Relaxed point defects in CaSiO3 (Cmcm)

Each is one defect in a periodic cell, named by the atoms that it adds and removes. Nearby atoms may have rearranged, and its site needn't be the most stable one. Unless it was free, the lattice is the bulk crystal's, which may come from another functional.

Ca in place of one O atom (Ca19O53Si18, charge +4), loosely relaxed in r2SCAN:
90
Lattice="0 0 9.8277 5.9248 -10.2139 0 5.9248 10.2139 0" pbc="T T T"
O 6.107 -5.554 1.021
O 8.023 -2.393 1.021
O 3.747 -2.312 1.025
O 9.686 1.05 1.023
O 8.096 4.45 1.046
O 5.931 8.214 1.022
O 2.226 1.332 1.125
O 5.824 1.401 1.086
O 3.749 4.325 1.118
O 5.882 -9.547 2.455
O 4.663 -7.195 2.455
Si 5.682 -5.964 2.457
O 5.883 -2.675 2.456
Si 7.442 -2.068 2.456
Si 4.355 -1.999 2.456
O 7.282 -0.384 2.455
O 4.588 -0.336 2.455
Si 5.987 0.581 2.456
Si 1.487 1.003 2.456
Si 10.248 1.373 2.456
Ca 4.012 2.327 2.459
O 5.913 4.22 2.466
Si 7.473 4.831 2.458
Si 4.399 4.922 2.455
O 4.558 6.533 2.46
O 7.232 6.476 2.457
Si 5.935 7.518 2.457
O 2.224 1.327 3.789
O 5.824 1.399 3.828
O 3.727 4.32 3.777
O 6.103 -5.556 3.896
O 8.022 -2.391 3.892
O 3.748 -2.311 3.888
O 9.688 1.052 3.891
O 8.104 4.451 3.867
O 5.935 8.217 3.89
Ca 2.022 -3.379 4.934
Ca 5.927 -3.378 4.944
Ca 9.797 -3.356 4.944
Ca 7.939 -0.051 4.937
Ca 3.896 -0.101 5.045
Ca 6.094 3.438 4.994
Ca 9.772 3.381 5.017
Ca 11.631 -0.022 5.054
Ca 2.055 3.486 5.128
O 5.909 -8.111 5.923
O 3.805 -4.435 5.929
O 8.065 -4.442 5.944
O 5.909 -1.319 5.912
O 9.65 -1.089 5.942
O 2.039 -0.945 5.941
O 3.795 2.329 5.938
O 8.049 2.316 5.943
O 5.941 5.51 5.915
Si 5.897 -7.434 7.372
O 4.572 -6.43 7.371
O 7.218 -6.411 7.372
Si 4.386 -4.765 7.371
Si 7.445 -4.747 7.371
O 5.921 -4.102 7.371
Si 10.246 -1.447 7.369
Si 1.469 -1.339 7.371
Si 5.932 -0.659 7.37
O 4.601 0.338 7.368
O 7.275 0.311 7.37
Si 4.396 1.997 7.369
Si 7.454 1.959 7.371
O 5.935 2.633 7.371
Si 5.93 6.181 7.369
O 4.561 7.136 7.37
O 7.236 7.219 7.368
O 5.828 9.468 7.371
O 5.908 -8.111 8.821
O 3.806 -4.436 8.814
O 8.066 -4.44 8.797
O 5.907 -1.318 8.828
O 9.65 -1.09 8.797
O 2.038 -0.948 8.802
O 3.792 2.326 8.799
O 8.049 2.315 8.799
O 5.944 5.51 8.822
Ca 2.058 3.489 9.614
Ca 3.895 -0.099 9.695
Ca 11.629 -0.022 9.688
Ca 6.089 3.44 9.746
Ca 9.769 3.381 9.726
Ca 2.02 -3.381 9.806
Ca 5.928 -3.377 9.798
Ca 9.799 -3.358 9.796
Ca 7.939 -0.051 9.804

Ca in place of one O atom (Ca19O53Si18, charge -2, atomic moments summing to 0.7 μB), relaxed in r2SCAN:
90
Lattice="0 0 9.8277 5.9248 -10.2139 0 5.9248 10.2139 0" pbc="T T T"
Ca 11.794 -0.019 0.036
Ca 7.969 0.068 0.029
Ca 2.092 3.338 0.057
Ca 6.183 3.494 0.073
Ca 3.982 6.683 0.131
O 8.078 4.568 0.809
O 8.174 -2.296 1.005
O 2.105 0.979 1.021
O 6.196 1.421 1.029
O 3.879 4.403 1.019
O 5.843 8.098 1.038
O 3.532 -2.292 1.129
O 9.704 1.081 1.095
Ca 4.069 -4.613 1.486
O 5.868 -2.525 2.102
O 4.833 -7.036 2.187
O 4.631 -0.2 2.201
O 7.396 -7.152 2.439
Si 7.434 -2.023 2.394
Si 4.385 -1.816 2.383
Si 6.005 0.713 2.435
O 6.048 4.068 2.404
O 7.333 6.433 2.384
O 5.931 -9.407 2.474
O 7.286 -0.373 2.536
Si 1.555 1.411 2.452
Si 10.373 1.588 2.454
Si 4.529 4.68 2.454
O 4.658 6.355 2.519
Si 5.997 7.364 2.474
Si 6.145 -5.958 2.69
Si 7.716 4.634 2.716
O 7.92 -2.573 3.788
O 3.835 4.292 3.833
O 3.981 -2.064 3.892
O 2.166 0.982 3.858
O 5.901 1.279 3.929
O 9.776 1.277 3.897
O 5.964 8.124 3.887
O 6.026 -5.959 4.34
O 7.426 4.844 4.412
Ca 9.767 -3.488 4.839
Ca 2.199 -3.27 4.781
Ca 9.539 3.716 4.754
Ca 5.925 -10.186 4.853
Ca 5.922 -3.575 4.857
Ca 8.01 0.165 4.867
Ca 3.926 0.024 4.951
Ca 2.08 3.269 4.971
Ca 5.793 3.447 4.978
O 8.105 -4.54 5.925
O 2.207 -1.09 5.944
O 9.643 -1.087 5.867
O 8.018 2.375 5.93
O 3.871 -4.357 6.002
O 5.948 -1.5 5.967
O 3.797 2.238 5.988
O 6.054 -8.304 6.076
O 5.265 5.338 6.162
O 7.238 0.32 7.249
O 7.058 7.088 7.156
O 5.899 9.461 7.201
Si 1.448 -1.486 7.273
Si 10.258 -1.281 7.327
Si 5.963 -0.731 7.35
Si 7.418 1.963 7.331
Si 5.949 -7.481 7.414
O 7.309 -6.512 7.439
O 4.636 -6.426 7.41
Si 7.541 -4.88 7.357
Si 4.461 -4.757 7.427
O 6.03 -4.185 7.412
O 4.618 0.249 7.371
Si 4.383 1.903 7.418
Si 5.674 6.183 7.416
O 5.888 2.593 7.454
O 4.473 7.315 7.616
O 2 -1.195 8.74
O 9.722 -0.654 8.678
O 8.053 2.256 8.748
O 8.208 -4.481 8.753
O 3.816 -4.257 8.794
O 6.013 -1.324 8.839
O 3.685 2.158 8.808
O 5.896 -8.163 8.867
O 5.85 5.561 8.882
Ca 6.379 -3.384 9.671
Ca 3.745 -0.098 9.728
Ca 9.809 3.127 9.708
Ca 7.735 6.787 9.759

Ca in place of one O atom (Ca19O53Si18, charge +3, atomic moments summing to 0.5 μB), relaxed in r2SCAN:
90
Lattice="0 0 9.8277 5.9248 -10.2139 0 5.9248 10.2139 0" pbc="T T T"
Ca 5.917 -3.424 0.002
O 6.115 -5.64 1.022
O 8.022 -2.415 1.023
O 3.742 -2.307 1.026
O 9.667 1.004 1.025
O 8.068 4.45 1.038
O 5.917 8.184 1.008
O 5.847 1.393 1.091
O 2.206 1.481 1.133
O 3.757 4.345 1.119
O 5.88 -9.498 2.456
O 4.538 -7.188 2.456
Si 5.9 -6.265 2.457
O 5.877 -2.669 2.457
Si 7.44 -2.084 2.457
Si 4.35 -1.994 2.456
O 7.296 -0.405 2.457
O 4.594 -0.329 2.455
Si 6.007 0.564 2.456
Si 10.226 1.36 2.456
Si 1.332 1.548 2.457
Ca 4.006 2.315 2.456
O 5.905 4.211 2.457
Si 7.463 4.83 2.457
Si 4.402 4.937 2.456
O 4.556 6.544 2.458
O 7.233 6.477 2.456
Si 5.935 7.519 2.457
O 5.846 1.392 3.822
O 2.206 1.479 3.78
O 3.754 4.342 3.789
O 6.114 -5.641 3.892
O 8.022 -2.415 3.89
O 3.742 -2.306 3.887
O 9.668 1.005 3.888
O 8.068 4.451 3.876
O 5.918 8.184 3.905
Ca 2.016 -3.381 4.927
Ca 5.917 -3.424 4.911
Ca 9.803 -3.358 4.945
Ca 7.938 -0.071 4.944
Ca 3.867 -0.066 5.014
Ca 11.667 -0.015 4.996
Ca 6.105 3.438 5.004
Ca 9.793 3.389 4.961
Ca 2.05 3.485 5.117
O 5.892 -8.131 5.927
O 3.79 -4.442 5.929
O 8.06 -4.437 5.949
O 5.901 -1.345 5.912
O 9.66 -1.093 5.943
O 2.046 -0.938 5.94
O 3.825 2.336 5.94
O 8.073 2.303 5.941
O 5.952 5.507 5.923
Si 5.879 -7.449 7.371
O 4.561 -6.438 7.37
O 7.204 -6.418 7.371
Si 4.373 -4.779 7.37
Si 7.432 -4.754 7.37
O 5.906 -4.118 7.37
Si 10.261 -1.435 7.37
Si 1.469 -1.327 7.37
Si 5.921 -0.683 7.371
O 4.602 0.332 7.37
O 7.265 0.299 7.371
Si 7.481 1.946 7.37
Si 4.422 1.993 7.37
O 5.962 2.626 7.371
Si 5.94 6.188 7.37
O 4.577 7.143 7.37
O 7.244 7.228 7.37
O 5.838 9.481 7.371
O 5.892 -8.131 8.814
O 3.791 -4.442 8.812
O 8.06 -4.436 8.791
O 5.9 -1.345 8.828
O 9.659 -1.093 8.798
O 2.046 -0.939 8.801
O 3.824 2.335 8.8
O 8.074 2.303 8.799
O 5.953 5.507 8.817
Ca 2.051 3.486 9.624
Ca 3.867 -0.066 9.726
Ca 11.666 -0.015 9.745
Ca 6.105 3.439 9.737
Ca 2.016 -3.382 9.813
Ca 9.803 -3.359 9.796
Ca 7.938 -0.071 9.797
Ca 9.793 3.389 9.78

Ca in place of one O atom (Ca19O53Si18, charge +1, atomic moments summing to 0.4 μB), loosely relaxed in r2SCAN:
90
Lattice="0 0 9.8277 5.9248 -10.2139 0 5.9248 10.2139 0" pbc="T T T"
Ca 5.908 -3.473 0.032
Ca 11.75 0.02 0.013
Ca 9.843 3.396 0.036
O 5.999 -5.656 1.026
O 8.031 -2.401 1.032
O 3.738 -2.301 1.03
O 9.658 0.979 1.028
O 8.079 4.49 1.02
O 5.929 8.147 0.994
O 2.135 1.349 1.122
O 5.838 1.401 1.075
O 3.873 4.375 1.069
Ca 3.852 2.303 2.449
O 5.864 -9.56 2.451
O 4.45 -7.187 2.451
Si 6.032 -6.443 2.459
O 5.878 -2.641 2.455
Si 7.437 -2.055 2.457
Si 4.347 -1.979 2.456
O 7.268 -0.38 2.456
O 4.584 -0.317 2.453
Si 5.978 0.603 2.457
Si 10.251 1.36 2.455
Si 1.25 1.739 2.458
O 5.968 4.209 2.462
Si 7.506 4.845 2.458
Si 4.455 4.907 2.457
O 4.58 6.526 2.461
O 7.261 6.49 2.46
Si 5.949 7.511 2.457
O 2.149 1.356 3.784
O 5.837 1.394 3.843
O 3.862 4.369 3.838
O 5.998 -5.653 3.89
O 8.028 -2.4 3.883
O 3.74 -2.298 3.884
O 9.663 0.982 3.886
O 8.085 4.487 3.892
O 5.928 8.155 3.916
Ca 5.906 -3.471 4.882
Ca 2.033 -3.378 4.925
Ca 9.803 -3.367 4.941
Ca 7.951 -0.049 4.95
Ca 11.739 0.02 4.904
Ca 9.846 3.394 4.878
Ca 7.929 -6.742 4.984
Ca 3.8 0.004 4.969
Ca 6.081 3.444 4.973
O 5.888 -8.147 5.937
O 3.797 -4.421 5.939
O 5.912 -1.351 5.918
O 9.669 -1.092 5.943
O 2.06 -0.96 5.942
O 3.789 2.347 5.948
O 8.07 2.333 5.942
O 5.961 5.509 5.923
O 8.075 -4.456 5.95
Si 5.884 -7.455 7.372
O 4.572 -6.435 7.368
O 7.22 -6.445 7.371
Si 4.386 -4.784 7.37
Si 7.451 -4.792 7.371
O 5.926 -4.144 7.37
Si 10.28 -1.417 7.371
Si 1.475 -1.331 7.369
Si 5.911 -0.68 7.371
O 4.593 0.342 7.37
O 7.25 0.325 7.372
Si 4.397 2.003 7.373
Si 7.472 1.976 7.371
O 5.941 2.64 7.369
Si 5.946 6.191 7.367
O 4.591 7.153 7.369
O 7.25 7.224 7.366
O 5.855 9.488 7.371
O 5.884 -8.143 8.81
O 8.073 -4.455 8.793
O 3.797 -4.423 8.801
O 5.909 -1.353 8.824
O 9.668 -1.095 8.798
O 2.061 -0.965 8.797
O 3.796 2.344 8.802
O 8.07 2.336 8.798
O 5.965 5.507 8.809
Ca 7.93 -6.739 9.762
Ca 2.031 -3.381 9.814
Ca 9.805 -3.367 9.799
Ca 7.952 -0.052 9.791
Ca 3.799 -0.002 9.771
Ca 6.081 3.445 9.766

Ca in place of one O atom (Ca19O53Si18, charge -1, atomic moments summing to 0.3 μB), relaxed in r2SCAN:
90
Lattice="0 0 9.8277 5.9248 -10.2139 0 5.9248 10.2139 0" pbc="T T T"
Ca 11.787 -0.019 0.023
Ca 7.956 0.056 0.023
Ca 2.113 3.332 0.051
Ca 6.16 3.483 0.081
Ca 3.997 6.677 0.119
O 8.073 4.584 0.859
O 8.174 -2.322 1.005
O 2.088 0.993 1.025
O 6.149 1.391 1.046
O 3.932 4.377 1.019
O 5.856 8.098 1.035
O 3.509 -2.268 1.128
O 9.696 1.066 1.079
Ca 4.105 -4.57 1.431
O 4.816 -7.055 2.149
O 5.85 -2.547 2.069
O 4.605 -0.217 2.317
O 7.375 -7.143 2.442
Si 7.42 -2.05 2.386
Si 4.373 -1.838 2.39
Si 10.361 1.574 2.437
O 6.114 4.094 2.424
O 7.343 6.486 2.447
O 5.914 -9.41 2.502
O 7.27 -0.403 2.539
Si 5.999 0.692 2.462
Si 1.54 1.414 2.458
Si 4.572 4.673 2.456
O 4.671 6.35 2.513
Si 5.98 7.392 2.484
Si 6.116 -5.978 2.641
Si 7.756 4.766 2.681
O 7.896 -2.616 3.78
O 3.863 4.276 3.824
O 3.98 -2.247 3.872
O 2.162 0.994 3.861
O 5.947 1.295 3.942
O 9.701 1.33 3.864
O 5.924 8.14 3.9
O 5.975 -5.885 4.286
O 7.532 4.749 4.383
Ca 9.772 -3.471 4.838
Ca 9.577 3.661 4.844
Ca 5.911 -10.181 4.862
Ca 5.977 -3.545 4.929
Ca 2.134 -3.284 4.865
Ca 3.924 0.007 4.932
Ca 7.992 0.159 4.889
Ca 2.075 3.287 4.942
Ca 5.806 3.444 4.983
O 8.116 -4.557 5.922
O 2.201 -1.083 5.937
O 9.641 -1.081 5.866
O 5.987 -8.261 6.021
O 3.873 -4.345 6.01
O 5.957 -1.468 5.955
O 3.784 2.242 5.972
O 8.029 2.363 5.959
O 5.358 5.389 6.104
O 7.086 7.116 7.189
O 5.895 9.475 7.203
Si 1.453 -1.451 7.282
Si 10.255 -1.286 7.325
O 7.234 0.323 7.286
Si 5.932 -7.484 7.392
O 7.303 -6.533 7.42
O 4.625 -6.419 7.397
Si 7.554 -4.906 7.356
Si 4.467 -4.753 7.433
O 6.044 -4.193 7.407
Si 5.951 -0.719 7.353
O 4.605 0.252 7.356
Si 4.37 1.905 7.403
Si 7.407 1.967 7.353
O 5.876 2.599 7.443
Si 5.702 6.194 7.405
O 4.482 7.305 7.591
O 8.228 -4.515 8.75
O 2.006 -1.155 8.746
O 9.715 -0.687 8.687
O 5.873 -8.179 8.835
O 3.836 -4.277 8.818
O 5.986 -1.33 8.836
O 3.683 2.157 8.8
O 8.025 2.274 8.777
O 5.868 5.554 8.864
Ca 6.414 -3.376 9.643
Ca 3.754 -0.071 9.748
Ca 9.817 3.118 9.694
Ca 7.736 6.823 9.741

Si in place of one O atom (Ca18O53Si19, charge +2), loosely relaxed in r2SCAN:
90
Lattice="0 0 9.8277 5.9248 -10.2139 0 5.9248 10.2139 0" pbc="T T T"
Ca 9.738 -3.4 0.015
Ca 7.927 0.018 0.049
Ca 11.819 0.01 0.054
O 2.144 1.113 0.946
O 5.947 1.337 0.92
O 3.779 4.425 0.917
O 7.916 -2.407 1.041
O 9.68 1.127 1.029
O 6.089 8.122 1.02
O 8.611 4.78 1.348
O 3.916 -3.013 1.369
O 7.056 -7.002 2.026
O 4.614 -0.5 2.028
O 6.049 4.215 2.028
Si 3.975 -4.572 2.186
Si 5.859 0.609 2.34
Si 1.474 1.577 2.312
Si 4.479 4.785 2.296
O 4.616 6.444 2.328
O 5.928 -9.41 2.381
Si 7.484 -1.984 2.516
O 7.227 -0.339 2.465
Si 10.298 1.391 2.475
Si 5.93 7.459 2.465
O 4.552 -7.176 2.618
Si 5.791 -6.041 2.555
Si 4.443 -2.013 2.596
Si 7.469 4.809 2.566
O 7.232 6.434 2.672
O 5.96 -2.623 2.769
O 3.998 4.366 3.748
O 5.629 1.266 3.77
O 2.113 1.404 3.75
O 8.244 -2.311 3.861
O 9.72 0.918 3.866
O 5.831 8.162 3.892
O 3.673 -1.985 3.963
O 7.826 4.16 3.95
O 6.159 -5.618 4.063
Ca 3.702 0.197 4.845
Ca 11.75 0.005 4.908
Ca 5.852 3.34 4.906
Ca 2.141 3.506 4.861
Ca 3.991 6.823 4.935
Ca 6.063 -3.462 5.007
Ca 2.067 -3.276 4.96
Ca 8.028 -0.106 4.982
Ca 9.757 3.341 4.973
O 2 -0.893 5.947
O 3.766 2.378 5.899
O 5.893 5.477 5.934
O 5.81 -8.218 5.971
O 8.169 -4.453 5.997
O 3.772 -4.415 5.958
O 6.147 -1.413 5.979
O 9.795 -1.083 6.032
O 8.116 2.174 5.967
O 4.615 0.318 7.21
O 7.253 -6.502 7.306
O 5.954 -4.189 7.333
Si 4.42 1.961 7.266
O 5.932 2.627 7.269
O 7.268 7.204 7.303
Si 5.893 -7.469 7.359
O 4.573 -6.445 7.369
Si 7.478 -4.857 7.364
Si 4.395 -4.791 7.366
Si 1.532 -1.35 7.392
Si 5.936 -0.69 7.375
Si 7.458 1.968 7.387
Si 5.97 6.152 7.376
Si 10.332 -1.429 7.485
O 4.629 7.13 7.508
O 7.233 0.335 7.558
O 5.925 9.458 7.601
O 3.833 2.294 8.705
O 7.981 -4.534 8.846
O 3.86 -4.429 8.825
O 5.767 -1.355 8.826
O 2.282 -1.133 8.782
O 7.984 2.465 8.805
O 6.126 5.456 8.812
O 5.89 -8.073 8.853
O 9.649 -1.095 8.881
Ca 6.032 -3.375 9.705
Ca 2.008 -3.344 9.689
Ca 3.907 0.14 9.695
Ca 9.806 3.243 9.718
Ca 2.105 3.304 9.682
Ca 5.769 3.359 9.664

Si in place of one O atom (Ca18O53Si19, charge +4), loosely relaxed in r2SCAN:
90
Lattice="0 0 9.8277 5.9248 -10.2139 0 5.9248 10.2139 0" pbc="T T T"
Ca 11.819 -0.008 0.009
Ca 4.015 6.82 0.009
O 9.64 0.934 1.05
O 2.097 1.22 0.962
O 5.84 1.281 0.966
O 3.868 4.388 0.995
O 5.947 8.168 1.036
Si 4.117 -4.67 1.076
O 8.203 -2.322 1.06
O 8.578 4.791 1.229
O 3.825 -3.065 1.322
O 6.908 -6.893 2.059
O 4.541 -0.595 2.178
O 6.142 4.212 2.21
Si 1.411 1.646 2.326
O 5.889 -9.369 2.405
O 4.371 -7.206 2.421
O 6.052 -2.775 2.365
Si 5.813 0.549 2.385
Si 4.532 4.765 2.385
O 4.656 6.422 2.413
Si 5.554 -6.073 2.539
Si 7.545 -2.008 2.48
O 7.185 -0.391 2.463
Si 10.233 1.33 2.475
O 7.3 6.56 2.505
Si 5.914 7.494 2.498
Si 4.527 -2.183 2.558
Si 7.56 4.944 2.559
O 2.099 1.455 3.735
O 5.662 1.232 3.816
O 3.993 4.354 3.816
O 8.103 -2.376 3.909
O 9.681 0.977 3.909
O 5.855 8.179 3.924
O 5.72 -5.52 4.015
O 3.968 -2.437 4.003
O 8.131 4.538 3.964
Ca 3.724 0.173 4.82
Ca 11.734 0.016 4.936
Ca 5.898 3.36 4.901
Ca 2.099 3.497 4.853
Ca 3.971 6.826 4.931
Ca 6.053 -3.393 5.02
Ca 7.936 -0.089 4.974
Ca 9.768 3.274 5.025
Ca 2.087 -3.356 5.057
O 5.867 -8.127 5.922
O 8.121 -4.509 5.934
O 2.07 -0.954 5.924
O 8.013 2.278 5.938
O 3.705 2.35 5.895
O 5.963 5.472 5.948
O 6.054 -1.389 5.981
O 9.723 -1.073 5.964
O 3.619 -4.252 6.464
O 4.556 0.329 7.27
Si 4.355 1.975 7.278
O 5.86 2.661 7.276
Si 5.958 -7.485 7.365
O 4.619 -6.459 7.439
O 7.298 -6.508 7.398
Si 7.565 -4.877 7.368
O 6.034 -4.189 7.448
Si 10.303 -1.405 7.402
Si 1.513 -1.319 7.365
Si 5.888 -0.651 7.37
Si 7.372 1.998 7.359
Si 5.953 6.17 7.378
O 4.61 7.152 7.421
O 7.235 7.24 7.394
O 5.898 9.505 7.445
O 7.203 0.361 7.472
Si 4.525 -4.83 7.583
O 3.806 2.317 8.73
O 5.902 -8.163 8.817
O 8.172 -4.515 8.802
O 5.818 -1.309 8.842
O 9.659 -1.056 8.81
O 2.161 -1.038 8.811
O 7.91 2.438 8.797
O 6.04 5.513 8.853
O 4.27 -4.665 9.251
Ca 6.498 -3.196 9.669
Ca 9.812 2.85 9.666
Ca 2.164 3.348 9.737
Ca 5.757 3.346 9.72
Ca 7.879 -0.034 9.826
Ca 3.863 0.192 9.753
Ca 7.656 7.068 9.762

Si in place of one O atom (Ca18O53Si19, charge -2), loosely relaxed in r2SCAN:
90
Lattice="0 0 9.8277 5.9248 -10.2139 0 5.9248 10.2139 0" pbc="T T T"
Ca 2.063 -3.446 0.046
Ca 3.937 -0.017 0.036
Ca 9.728 3.451 0.027
Ca 3.969 6.799 0.01
Ca 2.026 3.318 0.101
Ca 5.989 3.412 0.079
O 6.021 7.853 0.766
O 6.008 -5.532 1.028
O 3.89 -2.459 1.026
O 8.122 -2.328 1.024
O 5.813 1.301 1.015
O 8.033 4.586 1.037
O 2.18 0.936 1.053
O 8.908 1.596 1.098
O 3.762 4.506 1.053
O 7.155 -7.369 2.457
O 4.52 -7.113 2.459
Si 5.92 -6.265 2.457
O 6.011 -2.72 2.455
Si 4.466 -2.098 2.457
Si 7.515 -2.009 2.456
O 4.614 -0.446 2.457
O 7.221 -0.376 2.457
Si 11.289 -0.065 2.454
Si 5.898 0.619 2.456
Si 1.384 1.134 2.459
Si 9.742 1.54 2.46
O 5.919 4.28 2.458
Si 4.379 4.926 2.457
Si 7.437 4.979 2.457
O 4.573 6.575 2.456
O 7.287 6.613 2.457
Si 5.894 7.705 2.455
O 8.918 1.591 3.828
O 6.011 -5.532 3.886
O 3.891 -2.46 3.888
O 8.12 -2.328 3.888
O 2.183 0.936 3.864
O 5.814 1.303 3.897
O 3.76 4.507 3.861
O 8.035 4.585 3.876
O 6.021 7.853 4.145
Ca 2.027 3.316 4.814
Ca 5.986 3.412 4.835
Ca 5.994 -3.452 4.918
Ca 2.064 -3.447 4.866
Ca 3.94 -0.017 4.878
Ca 7.984 -0.044 4.935
Ca 9.729 3.453 4.892
Ca 3.968 6.8 4.903
Ca 0.312 -0.117 5.069
O 5.998 -8.197 5.941
O 6.044 -1.333 5.939
O 3.656 2.227 5.948
O 5.826 5.391 5.949
O 3.828 -4.484 5.951
O 8.092 -4.422 5.952
O 2.299 -1.197 5.971
O 9.804 -0.945 5.964
O 7.924 2.61 5.989
Si 5.982 -7.485 7.369
O 4.644 -6.496 7.369
O 7.291 -6.458 7.367
Si 4.43 -4.846 7.371
Si 7.502 -4.813 7.37
O 5.956 -4.18 7.372
Si 1.662 -1.575 7.37
Si 10.398 -1.371 7.37
Si 5.989 -0.624 7.371
O 4.615 0.298 7.371
O 7.256 0.471 7.369
Si 4.288 1.938 7.372
Si 7.339 2.149 7.371
O 5.767 2.66 7.376
Si 5.886 6.092 7.371
O 7.279 7.018 7.37
O 4.621 7.188 7.372
O 6.073 9.348 7.368
O 5.999 -8.195 8.799
O 3.828 -4.487 8.792
O 8.09 -4.429 8.791
O 6.045 -1.332 8.802
O 2.301 -1.198 8.767
O 9.805 -0.941 8.774
O 3.648 2.225 8.792
O 7.928 2.603 8.753
O 5.828 5.389 8.792
Ca 0.318 -0.116 9.663
Ca 5.993 -3.452 9.823
Ca 7.986 -0.04 9.808

Si in place of one O atom (Ca18O53Si19, charge -4), loosely relaxed in r2SCAN:
90
Lattice="0 0 9.8277 5.9248 -10.2139 0 5.9248 10.2139 0" pbc="T T T"
Ca 5.932 -10.147 0.025
Ca 9.78 -3.365 0.019
Ca 2.331 -3.328 0.02
Ca 9.641 3.355 0.049
Ca 7.982 0.051 0.051
Ca 6.093 -3.352 0.215
Ca 2.012 3.409 0.209
Ca 5.734 3.462 0.167
O 4.115 -2.017 0.796
O 2.106 0.731 0.987
O 9.826 0.967 1.049
O 5.78 1.326 1.021
O 5.716 8.255 1.011
O 8.091 -2.255 1.073
O 3.745 4.553 1.054
O 7.752 3.721 1.194
O 5.032 -7.199 2.044
O 7.032 6.332 2.019
Si 3.937 -4.559 2.14
Si 5.896 -5.703 2.418
Si 4.354 -2.241 2.434
O 7.312 -0.202 2.409
Si 1.681 1.24 2.443
Si 10.526 1.495 2.381
O 1.785 2.83 2.444
Si 7.65 4.777 2.431
Si 5.855 7.417 2.366
O 6.017 -9.557 2.523
Si 7.549 -1.847 2.516
Si 5.86 0.639 2.475
Si 4.308 4.869 2.521
O 4.455 6.539 2.493
O 4.634 -0.412 2.569
O 5.779 4.197 2.568
O 6.068 -2.522 2.665
O 9.818 1.384 3.806
O 6.093 8.014 3.838
O 8.329 -2.044 3.877
O 2.206 0.762 3.877
O 5.955 1.353 3.912
O 3.618 4.602 3.943
O 3.725 -2.169 3.958
O 6.094 -5.812 4.107
O 7.713 4.554 4.062
Ca 3.822 -6.585 4.665
Ca 5.767 -3.503 4.831
Ca 2.068 -3.392 4.839
Ca 8.156 0.219 4.774
Ca 2.02 3.164 4.768
Ca 0.18 -0.081 4.856
Ca 3.965 -0.119 4.916
Ca 5.846 3.453 4.853
Ca 9.712 -3.445 4.977
O 3.853 -4.45 5.877
O 9.913 -0.848 5.906
O 8.092 2.468 5.892
O 5.712 -1.519 5.997
O 2.087 -1.091 5.96
O 3.849 2.341 5.957
O 5.672 5.422 6.008
O 6.291 -8.407 6.082
O 7.783 -4.013 6.104
O 7.212 0.345 6.979
O 4.665 -6.598 7.076
O 7.282 -6.333 7.231
Si 6.059 -7.465 7.331
Si 4.257 -5.006 7.316
Si 5.963 -0.689 7.32
Si 7.491 1.965 7.268
O 7.175 7.1 7.315
O 4.535 7.253 7.345
Si 1.546 -1.481 7.393
Si 10.339 -1.305 7.366
Si 4.433 2.012 7.394
O 5.977 2.637 7.448
Si 5.807 6.164 7.402
Si 7.302 -4.694 7.451
O 4.652 0.356 7.45
O 5.979 9.431 7.583
O 5.696 -4.295 7.757
O 3.224 -4.937 8.503
O 2.318 -1.204 8.738
O 9.606 -0.962 8.717
O 8.207 2.065 8.671
O 6.205 -1.284 8.777
O 3.75 2.405 8.778
O 6.021 -7.976 8.855
O 7.995 -4.406 8.856
O 5.74 5.514 8.851
Ca 3.971 0.049 9.817

Si in place of one O atom (Ca18O53Si19, charge +3, atomic moments summing to 0.4 μB), loosely relaxed in r2SCAN:
90
Lattice="0 0 9.8277 5.9248 -10.2139 0 5.9248 10.2139 0" pbc="T T T"
Ca 11.819 -0.015 0.016
Ca 2.125 3.313 0.004
O 9.657 0.961 1.029
O 2.123 1.11 1.003
O 5.835 1.299 0.966
O 3.862 4.373 0.998
O 5.921 8.129 1.029
O 8.186 -2.322 1.065
Si 4.038 -4.583 1.165
O 8.453 4.85 1.163
O 3.718 -2.903 1.262
O 4.558 -7.156 2.23
O 4.537 -0.533 2.217
O 6.106 4.212 2.238
O 7.144 -7.061 2.329
O 6.003 -2.716 2.345
O 5.899 -9.438 2.405
Si 5.79 -6.006 2.395
O 7.194 -0.366 2.447
Si 5.82 0.577 2.391
Si 10.293 1.408 2.424
Si 1.476 1.492 2.407
Si 4.501 4.754 2.398
O 4.609 6.412 2.426
Si 4.469 -2.139 2.531
Si 7.509 -1.993 2.472
Si 5.866 7.492 2.509
Si 7.531 4.951 2.551
O 7.245 6.566 2.591
O 2.095 1.164 3.83
O 5.708 1.249 3.832
O 3.967 4.328 3.826
O 5.798 -5.511 3.935
O 8.059 -2.362 3.906
O 9.697 1.143 3.867
O 8.134 4.517 3.935
O 5.757 8.207 3.916
O 3.944 -2.403 3.991
Ca 2.056 3.42 4.8
Ca 9.843 -3.377 4.925
Ca 7.962 -0.007 4.928
Ca 11.807 0.042 4.911
Ca 3.806 0.059 4.88
Ca 5.883 3.361 4.909
Ca 6.041 -3.418 4.999
Ca 9.821 3.327 4.965
Ca 2.112 -3.382 5.055
O 5.875 -8.106 5.929
O 8.1 -4.539 5.922
O 2.088 -1.011 5.93
O 3.704 2.314 5.904
O 8.042 2.318 5.944
O 5.94 5.474 5.928
O 6.031 -1.362 5.951
O 9.709 -1.01 5.951
O 3.648 -4.241 6.459
O 4.577 0.316 7.316
Si 4.348 1.963 7.298
O 5.858 2.65 7.281
Si 5.951 -7.47 7.379
O 7.302 -6.518 7.437
Si 7.562 -4.888 7.37
Si 10.297 -1.377 7.376
Si 1.508 -1.345 7.365
Si 5.922 -0.663 7.371
O 7.223 0.368 7.446
Si 7.39 2.013 7.356
Si 5.91 6.174 7.356
O 4.585 7.177 7.361
O 7.209 7.216 7.397
O 5.903 9.505 7.423
O 4.622 -6.437 7.46
O 6.034 -4.195 7.471
Si 4.511 -4.804 7.63
O 3.788 2.305 8.748
O 5.894 -8.177 8.819
O 8.205 -4.502 8.78
O 5.89 -1.342 8.832
O 2.143 -1.057 8.809
O 9.673 -1.056 8.801
O 7.91 2.437 8.803
O 5.955 5.525 8.835
O 4.196 -4.61 9.267
Ca 6.471 -3.292 9.721
Ca 9.816 2.925 9.672
Ca 5.753 3.357 9.724
Ca 7.902 -0.025 9.819
Ca 3.873 0.135 9.756
Ca 3.988 6.823 9.826
Ca 7.653 7.034 9.753
